Relaxed structures: Imm2 Cu2SnTe3(010) on P4/nmm PrOBr(001)

4 cells of Cu2SnTe3(010) on 6 of PrOBr(001), with [001] along [110]; the film is strained by +0.0% and −3.9% in the plane and +2.2% along its normal. The learned potential PET-MAD placed the film on the substrate, for up to three pairs of terminations. DFT then relaxed up to 6 Å on each side of the interface, with the rest of the substrate held and the rest of the film rigid, and the same atoms of each slab alone.

The interface (36 Br, 16 Cu, 36 O, 36 Pr, 8 Sn and 24 Te atoms), relaxed in r2SCAN+rVV10:
156
Lattice="4.1023 4.1023 0 -12.3069 12.3069 0 0 0 50.4" pbc="T T F"
Br -2.051 4.104 7.555
Br 2.051 4.104 7.555
Br -6.153 8.207 7.555
Br -2.051 8.207 7.555
Br -10.255 12.309 7.555
Br -6.153 12.309 7.555
Pr 0.004 2.05 9.159
Pr -4.098 6.153 9.159
Pr 0.004 6.153 9.159
Pr -8.2 10.255 9.159
Pr -4.098 10.255 9.159
Pr -8.2 14.357 9.159
O -2.046 2.052 10.372
O -4.095 4.104 10.374
O 0.007 4.104 10.374
O -6.149 6.154 10.372
O -2.046 6.154 10.372
O -8.198 8.206 10.374
O -4.095 8.206 10.374
O -10.251 10.256 10.372
O -6.149 10.256 10.372
O -12.3 12.309 10.374
O -8.198 12.309 10.374
O -10.251 14.359 10.372
Pr -2.051 4.105 11.591
Pr 2.051 4.105 11.591
Pr -6.154 8.207 11.591
Pr -2.051 8.207 11.591
Pr -10.256 12.309 11.591
Pr -6.154 12.309 11.591
Br 0 2.051 13.1
Br -4.102 6.153 13.1
Br 0 6.153 13.1
Br -8.205 10.256 13.1
Br -4.102 10.256 13.1
Br -8.205 14.358 13.1
Br -2.051 4.102 15.113
Br 2.051 4.102 15.113
Br -6.153 8.205 15.113
Br -2.051 8.205 15.113
Br -10.256 12.307 15.113
Br -6.153 12.307 15.113
Pr 0 2.051 16.605
Pr -4.102 6.153 16.605
Pr 0 6.153 16.605
Pr -8.205 10.256 16.605
Pr -4.102 10.256 16.605
Pr -8.205 14.358 16.605
O 0 0 17.79
O -2.051 2.051 17.79
O 2.051 2.051 17.79
O -4.102 4.102 17.79
O 0 4.102 17.79
O -6.153 6.153 17.79
O -2.051 6.153 17.79
O -8.205 8.205 17.79
O -4.102 8.205 17.79
O -10.256 10.256 17.79
O -6.153 10.256 17.79
O -8.205 12.307 17.79
Pr -2.051 4.102 18.976
Pr 2.051 4.102 18.976
Pr -6.153 8.205 18.976
Pr -2.051 8.205 18.976
Pr -10.256 12.307 18.976
Pr -6.153 12.307 18.976
Br 0 2.051 20.467
Br -4.102 6.153 20.467
Br 0 6.153 20.467
Br -8.205 10.256 20.467
Br -4.102 10.256 20.467
Br -8.205 14.358 20.467
Br -2.051 4.102 22.48
Br 2.051 4.102 22.48
Br -6.153 8.205 22.48
Br -2.051 8.205 22.48
Br -10.256 12.307 22.48
Br -6.153 12.307 22.48
Pr 0.001 2.057 23.975
Pr -4.098 6.153 23.973
Pr 0.001 6.154 23.981
Pr -8.198 10.257 23.977
Pr -4.099 10.256 23.98
Pr -8.2 14.359 23.98
O 0.002 0.007 25.159
O -2.049 2.055 25.17
O 2.051 2.057 25.166
O -4.098 4.104 25.165
O 0 4.104 25.175
O -6.147 6.153 25.16
O -2.05 6.152 25.171
O -8.2 8.207 25.171
O -4.098 8.202 25.167
O -10.247 10.256 25.166
O -6.15 10.258 25.176
O -8.197 12.307 25.172
Pr -6.146 8.2 26.349
Pr -10.254 12.311 26.344
Pr -2.052 4.105 26.357
Pr 2.053 4.109 26.351
Pr -2.044 8.205 26.353
Pr -6.144 12.307 26.359
Br -0.003 6.178 27.93
Br -4.056 10.247 27.898
Br -8.188 14.395 27.869
Br -0.001 2.035 27.979
Br -4.122 6.138 27.968
Br -8.208 10.257 27.989
Te 1.169 4.771 31.215
Te -1.881 7.889 31.175
Te -5.037 10.897 31.241
Te -8.129 13.939 31.305
Cu 0.378 7.058 31.921
Cu -2.736 10.135 31.933
Cu 3.426 3.943 31.956
Cu -5.824 13.173 31.963
Sn -2.787 6.989 33.624
Sn 0.3 3.882 33.669
Sn -5.89 10.058 33.71
Te 0.525 1.054 33.792
Te -2.528 4.157 33.766
Te -5.621 7.23 33.771
Te -8.717 10.275 33.8
Sn -8.96 13.097 33.764
Cu 3.715 4.273 36.004
Cu 0.658 7.357 35.979
Cu -2.403 10.412 35.986
Cu -5.501 13.479 36.014
Te 1.268 4.899 36.075
Te -1.801 7.956 36.053
Te -4.858 11.037 36.097
Te -7.942 14.135 36.119
Te 0.77 1.307 37.96
Te -2.307 4.384 37.96
Te -5.383 7.461 37.96
Te -8.46 10.537 37.96
Cu 0.152 3.764 38.074
Cu -2.925 6.841 38.074
Cu -6.002 9.918 38.074
Cu -9.078 12.994 38.074
Te 1.049 4.651 40.3
Te -2.028 7.728 40.3
Te -5.104 10.805 40.3
Te -8.181 13.881 40.3
Sn -0.224 0.298 40.369
Sn -3.3 3.375 40.369
Sn -6.377 6.452 40.369
Sn -9.454 9.528 40.369
Cu -0.17 3.42 42.129
Cu -3.247 6.497 42.129
Cu -6.324 9.573 42.129
Cu -9.4 12.65 42.129
Te 0.628 1.145 42.838
Te -2.448 4.222 42.838
Te -5.525 7.298 42.838
Te -8.602 10.375 42.838

The strained slab of Imm2 Cu2SnTe3(010) alone (16 Cu, 8 Sn and 24 Te atoms), relaxed in r2SCAN+rVV10:
48
Lattice="4.1023 4.1023 0 -12.3069 12.3069 0 0 0 25.6" pbc="T T F"
Te 1.155 4.745 6.976
Te -1.918 7.819 6.978
Te -4.995 10.897 6.977
Te -8.072 13.974 6.976
Cu 3.429 3.936 7.715
Cu 0.356 7.017 7.716
Cu -2.723 10.089 7.714
Cu -5.798 13.167 7.716
Sn 0.296 3.891 9.435
Sn -2.781 6.967 9.436
Sn -5.855 10.043 9.435
Sn -8.934 13.12 9.434
Te 0.544 1.064 9.552
Te -2.534 4.142 9.557
Te -5.609 7.216 9.552
Te -8.686 10.294 9.555
Cu 3.751 4.281 11.784
Te 1.286 4.894 11.844
Cu 0.669 7.354 11.789
Te -1.792 7.972 11.843
Cu -2.403 10.435 11.784
Te -4.867 11.046 11.844
Cu -5.481 13.509 11.786
Te -7.946 14.123 11.843
Te 0.79 1.317 13.745
Te -2.286 4.393 13.745
Te -5.363 7.47 13.745
Te -8.44 10.547 13.745
Cu 0.172 3.774 13.859
Cu -2.905 6.851 13.859
Cu -5.981 9.927 13.859
Cu -9.058 13.004 13.859
Te 1.069 4.661 16.086
Te -2.007 7.737 16.086
Te -5.084 10.814 16.086
Te -8.161 13.891 16.086
Sn -0.204 0.308 16.154
Sn -3.28 3.385 16.154
Sn -6.357 6.461 16.154
Sn -9.434 9.538 16.154
Cu -0.15 3.43 17.914
Cu -3.227 6.506 17.914
Cu -6.303 9.583 17.914
Cu -9.38 12.66 17.914
Te 0.649 1.155 18.624
Te -2.428 4.231 18.624
Te -5.505 7.308 18.624
Te -8.581 10.385 18.624
